Relaxed structures from a DFT study of CH adsorbed on Ru(0001) precovered with 9.8 CH per nm²

They can include metastable forms and reference structures, such as a clean host or a free molecule. Learned potentials proposed many of the starting structures, and made any amorphous part.

A slab (C11H11Ru64), relaxed in rev-vdW-DF2 with the first 32 atoms held:
86
Lattice="10.8425 0 0 -5.4212 9.3898 0 0 0 22.5" pbc="T T F"
Ru 0 1.565 6
Ru 2.711 1.565 6
Ru 5.421 1.565 6
Ru 8.132 1.565 6
Ru -1.355 3.912 6
Ru 1.355 3.912 6
Ru 4.066 3.912 6
Ru 6.777 3.912 6
Ru -2.711 6.26 6
Ru 0 6.26 6
Ru 2.711 6.26 6
Ru 5.421 6.26 6
Ru -4.066 8.607 6
Ru -1.355 8.607 6
Ru 1.355 8.607 6
Ru 4.066 8.607 6
Ru 1.355 0.783 8.138
Ru 4.066 0.783 8.138
Ru 6.777 0.783 8.138
Ru 9.487 0.783 8.138
Ru 0 3.13 8.138
Ru 2.711 3.13 8.138
Ru 5.421 3.13 8.138
Ru 8.132 3.13 8.138
Ru -1.355 5.477 8.138
Ru 1.355 5.477 8.138
Ru 4.066 5.477 8.138
Ru 6.777 5.477 8.138
Ru -2.711 7.825 8.138
Ru 0 7.825 8.138
Ru 2.711 7.825 8.138
Ru 5.421 7.825 8.138
Ru 0.01 1.549 10.219
Ru 8.135 1.559 10.24
Ru 1.369 3.903 10.246
Ru 6.775 3.921 10.242
Ru -2.717 6.273 10.221
Ru -0.002 6.274 10.248
Ru 2.724 6.266 10.244
Ru 2.708 1.564 10.252
Ru 5.429 1.565 10.274
Ru -1.364 3.904 10.256
Ru 4.062 3.92 10.263
Ru 5.424 6.251 10.287
Ru -4.066 8.604 10.256
Ru -1.356 8.608 10.251
Ru 1.364 8.596 10.261
Ru 4.06 8.614 10.288
Ru 4.054 0.778 12.309
Ru 2.714 3.079 12.385
Ru 8.095 3.104 12.442
Ru 0.021 3.176 12.449
Ru 1.296 5.44 12.439
Ru -1.3 5.465 12.444
Ru -0.041 7.856 12.385
Ru 1.378 0.818 12.464
Ru 6.761 0.779 12.452
Ru 9.494 0.81 12.536
Ru 5.414 3.113 12.452
Ru 4.038 5.453 12.544
Ru 6.808 5.464 12.536
Ru -2.663 7.822 12.464
Ru 2.675 7.81 12.545
Ru 5.425 7.824 12.54
C 4.007 3.74 13.727
C 6.779 3.849 13.75
C 1.181 8.638 13.731
C -3.949 8.668 13.744
C 8.084 1.589 13.75
C 0.083 1.661 13.756
C -0.005 4.692 13.804
C 2.606 6.194 13.772
C 5.426 6.238 13.793
C -2.578 6.274 13.755
C 4.055 8.609 13.793
H 8.035 1.586 14.849
H 3.956 3.724 14.826
H 6.753 3.809 14.848
H 1.145 8.604 14.83
H -3.978 8.653 14.844
H 0.077 1.643 14.856
H 0.001 4.696 14.903
H 2.563 6.17 14.871
H 5.428 6.233 14.893
H -2.595 6.275 14.855
H 4.052 8.616 14.893

A slab (C11H11Ru64), relaxed in rev-vdW-DF2 with the first 32 atoms held:
86
Lattice="10.8425 0 0 -5.4212 9.3898 0 0 0 22.5" pbc="T T F"
Ru 0 1.565 6
Ru 2.711 1.565 6
Ru 5.421 1.565 6
Ru 8.132 1.565 6
Ru -1.355 3.912 6
Ru 1.355 3.912 6
Ru 4.066 3.912 6
Ru 6.777 3.912 6
Ru -2.711 6.26 6
Ru 0 6.26 6
Ru 2.711 6.26 6
Ru 5.421 6.26 6
Ru -4.066 8.607 6
Ru -1.355 8.607 6
Ru 1.355 8.607 6
Ru 4.066 8.607 6
Ru 1.355 0.783 8.138
Ru 4.066 0.783 8.138
Ru 6.777 0.783 8.138
Ru 9.487 0.783 8.138
Ru 0 3.13 8.138
Ru 2.711 3.13 8.138
Ru 5.421 3.13 8.138
Ru 8.132 3.13 8.138
Ru -1.355 5.477 8.138
Ru 1.355 5.477 8.138
Ru 4.066 5.477 8.138
Ru 6.777 5.477 8.138
Ru -2.711 7.825 8.138
Ru 0 7.825 8.138
Ru 2.711 7.825 8.138
Ru 5.421 7.825 8.138
Ru 8.139 1.556 10.235
Ru -1.347 3.898 10.248
Ru 0.02 6.266 10.227
Ru 5.413 6.272 10.222
Ru -4.074 8.605 10.232
Ru -1.354 8.595 10.249
Ru 0.003 1.57 10.262
Ru 2.72 1.575 10.273
Ru 5.428 1.558 10.256
Ru 1.362 3.923 10.253
Ru 4.062 3.915 10.263
Ru 6.765 3.909 10.254
Ru -2.706 6.272 10.253
Ru 2.712 6.26 10.275
Ru 1.346 8.612 10.285
Ru 4.077 8.611 10.261
Ru 1.397 0.767 12.383
Ru 2.673 3.125 12.405
Ru 5.396 3.102 12.445
Ru 0.052 3.164 12.384
Ru 8.118 3.186 12.445
Ru -1.384 5.414 12.447
Ru 6.84 5.472 12.446
Ru -2.75 7.867 12.386
Ru 4.054 0.769 12.455
Ru 6.783 0.801 12.539
Ru 9.52 0.81 12.529
Ru 1.327 5.463 12.473
Ru 4.092 5.462 12.531
Ru -0.04 7.801 12.543
Ru 2.716 7.827 12.536
Ru 5.457 7.806 12.464
C 0.184 1.663 13.674
C 4.017 3.831 13.707
C -1.509 8.623 13.733
C 5.366 1.592 13.754
C 8.163 1.669 13.767
C 8.127 4.69 13.805
C -0.06 6.142 13.764
C 2.687 6.207 13.766
C 5.553 6.266 13.757
C 1.337 8.595 13.792
C 4.148 8.611 13.765
H 0.252 1.7 14.772
H 3.928 3.735 14.8
H -1.55 8.597 14.832
H 5.327 1.591 14.852
H 8.156 1.701 14.866
H 8.131 4.688 14.904
H -0.058 6.148 14.864
H 2.649 6.201 14.866
H 5.533 6.263 14.857
H 1.336 8.598 14.892
H 4.161 8.576 14.864

A slab (C11H11Ru64), relaxed in rev-vdW-DF2 with the first 32 atoms held:
86
Lattice="10.8425 0 0 -5.4212 9.3898 0 0 0 22.5" pbc="T T F"
Ru 0 1.565 6
Ru 2.711 1.565 6
Ru 5.421 1.565 6
Ru 8.132 1.565 6
Ru -1.355 3.912 6
Ru 1.355 3.912 6
Ru 4.066 3.912 6
Ru 6.777 3.912 6
Ru -2.711 6.26 6
Ru 0 6.26 6
Ru 2.711 6.26 6
Ru 5.421 6.26 6
Ru -4.066 8.607 6
Ru -1.355 8.607 6
Ru 1.355 8.607 6
Ru 4.066 8.607 6
Ru 1.355 0.783 8.138
Ru 4.066 0.783 8.138
Ru 6.777 0.783 8.138
Ru 9.487 0.783 8.138
Ru 0 3.13 8.138
Ru 2.711 3.13 8.138
Ru 5.421 3.13 8.138
Ru 8.132 3.13 8.138
Ru -1.355 5.477 8.138
Ru 1.355 5.477 8.138
Ru 4.066 5.477 8.138
Ru 6.777 5.477 8.138
Ru -2.711 7.825 8.138
Ru 0 7.825 8.138
Ru 2.711 7.825 8.138
Ru 5.421 7.825 8.138
Ru -0.001 1.569 10.249
Ru 8.135 1.553 10.233
Ru 1.359 3.926 10.232
Ru 6.763 3.906 10.25
Ru 0.017 6.269 10.219
Ru 5.414 6.267 10.235
Ru -1.34 8.604 10.23
Ru 2.727 1.574 10.275
Ru 5.425 1.555 10.273
Ru -1.344 3.903 10.251
Ru 4.06 3.913 10.275
Ru -2.709 6.266 10.252
Ru 2.707 6.259 10.28
Ru -4.063 8.6 10.252
Ru 1.351 8.599 10.28
Ru 4.081 8.617 10.276
Ru 4.048 0.739 12.395
Ru 1.386 0.797 12.447
Ru 0.053 3.135 12.38
Ru 2.658 3.136 12.398
Ru 5.392 3.109 12.447
Ru 8.129 3.185 12.445
Ru -1.401 5.446 12.449
Ru 6.827 5.442 12.441
Ru -2.674 7.862 12.382
Ru 6.771 0.796 12.533
Ru 9.502 0.813 12.535
Ru 1.317 5.452 12.473
Ru 4.079 5.461 12.534
Ru -0.043 7.805 12.477
Ru 2.714 7.824 12.541
Ru 5.459 7.817 12.535
C 5.316 1.552 13.71
C 0.124 1.69 13.726
C 4.007 3.817 13.709
C -0.083 6.208 13.744
C -3.89 8.644 13.725
C 8.139 1.669 13.768
C 8.121 4.691 13.804
C 2.666 6.201 13.768
C 5.522 6.203 13.767
C 1.289 8.589 13.769
C 4.097 8.617 13.791
H 5.196 1.53 14.804
H 0.111 1.734 14.825
H 3.923 3.724 14.803
H -0.041 6.231 14.844
H -3.859 8.612 14.824
H 8.131 1.699 14.867
H 8.115 4.689 14.903
H 2.63 6.193 14.868
H 5.547 6.183 14.866
H 1.265 8.566 14.868
H 4.092 8.615 14.891

A slab (C10H10Ru64), relaxed in rev-vdW-DF2 with the first 32 atoms held:
84
Lattice="10.8425 0 0 -5.4212 9.3898 0 0 0 22.5" pbc="T T F"
Ru 0 1.565 6
Ru 2.711 1.565 6
Ru 5.421 1.565 6
Ru 8.132 1.565 6
Ru -1.355 3.912 6
Ru 1.355 3.912 6
Ru 4.066 3.912 6
Ru 6.777 3.912 6
Ru -2.711 6.26 6
Ru 0 6.26 6
Ru 2.711 6.26 6
Ru 5.421 6.26 6
Ru -4.066 8.607 6
Ru -1.355 8.607 6
Ru 1.355 8.607 6
Ru 4.066 8.607 6
Ru 1.355 0.783 8.138
Ru 4.066 0.783 8.138
Ru 6.777 0.783 8.138
Ru 9.487 0.783 8.138
Ru 0 3.13 8.138
Ru 2.711 3.13 8.138
Ru 5.421 3.13 8.138
Ru 8.132 3.13 8.138
Ru -1.355 5.477 8.138
Ru 1.355 5.477 8.138
Ru 4.066 5.477 8.138
Ru 6.777 5.477 8.138
Ru -2.711 7.825 8.138
Ru 0 7.825 8.138
Ru 2.711 7.825 8.138
Ru 5.421 7.825 8.138
Ru 0.01 1.55 10.22
Ru 1.368 3.904 10.248
Ru -2.716 6.272 10.226
Ru 2.728 6.27 10.232
Ru 2.711 1.562 10.253
Ru 5.437 1.573 10.271
Ru 8.127 1.554 10.254
Ru -1.36 3.903 10.254
Ru 4.059 3.92 10.259
Ru 6.777 3.917 10.253
Ru 5.425 6.25 10.292
Ru -0.001 6.275 10.264
Ru -4.058 8.608 10.25
Ru -1.355 8.602 10.259
Ru 1.379 8.601 10.259
Ru 4.062 8.61 10.272
Ru 4.085 0.763 12.313
Ru 0.003 7.889 12.324
Ru 6.714 0.733 12.409
Ru 2.711 3.081 12.384
Ru 8.094 3.112 12.441
Ru -1.306 5.45 12.439
Ru 1.291 5.459 12.443
Ru 1.373 0.816 12.465
Ru 9.485 0.8 12.526
Ru 5.403 3.114 12.457
Ru 0.022 3.177 12.452
Ru 4.025 5.457 12.548
Ru 6.804 5.467 12.541
Ru -2.663 7.834 12.467
Ru 2.677 7.81 12.478
Ru 5.426 7.825 12.533
C 8.028 1.54 13.695
C 3.998 3.76 13.728
C 6.777 3.843 13.75
C -2.574 6.28 13.749
C -3.961 8.662 13.744
C 0.071 1.658 13.753
C -0.007 4.697 13.805
C 5.416 6.243 13.793
C 2.57 6.264 13.762
C 4.017 8.597 13.765
H 7.895 1.507 14.787
H 3.95 3.733 14.827
H 6.75 3.801 14.849
H -2.587 6.279 14.849
H -3.992 8.643 14.844
H 0.06 1.635 14.853
H -0.006 4.702 14.904
H 5.417 6.244 14.892
H 2.573 6.257 14.862
H 3.994 8.568 14.864
